Relaxed crystal structures

Pt3Sn2Sb4 (Pbca), relaxed in r2SCAN:
{"group": "Pbca", "cell": {"a": 19.497, "b": 6.545, "c": 6.522}, "sites": [["Pt", "4a", 0, 0, 0], ["Pt", "8c", 0.3334, 0.0068, -0.0167], ["Sn", "8c", 0.1258, 0.3669, 0.3552], ["Sb", "8c", 0.4594, 0.3729, 0.3723], ["Sb", "8c", 0.7899, 0.3788, 0.3937]]}

CrPt2 (P4/mmm), relaxed in r2SCAN:
{"group": "P4/mmm", "cell": {"a": 3.872, "c": 11.714}, "sites": [["Cr", "1a", 0, 0, 0], ["Cr", "1c", 0.5, 0.5, 0], ["Cr", "2g", 0, 0, 0.3286], ["Pt", "2h", 0.5, 0.5, 0.3328], ["Pt", "4i", 0, 0.5, 0.1588], ["Pt", "2e", 0, 0.5, 0.5]]}

CrPt2 (I4/mmm), relaxed in OFR2:
{"group": "I4/mmm", "cell": {"a": 2.72, "c": 11.503}, "sites": [["Cr", "2a", 0, 0, 0], ["Pt", "4e", 0, 0, 0.3433]]}

HoZrPt6 (P4/mmm), relaxed in r2SCAN:
{"group": "P4/mmm", "cell": {"a": 4.048, "c": 8.099}, "sites": [["Ho", "1a", 0, 0, 0], ["Zr", "1b", 0, 0, 0.5], ["Pt", "1c", 0.5, 0.5, 0], ["Pt", "1d", 0.5, 0.5, 0.5], ["Pt", "4i", 0, 0.5, 0.2571]]}

HoZrPt6 (Fm-3m), relaxed in r2SCAN:
{"group": "Fm-3m", "cell": {"a": 8.093}, "sites": [["Ho", "4a", 0, 0, 0], ["Zr", "4b", 0.5, 0.5, 0.5], ["Pt", "24d", 0, 0.25, 0.25]]}
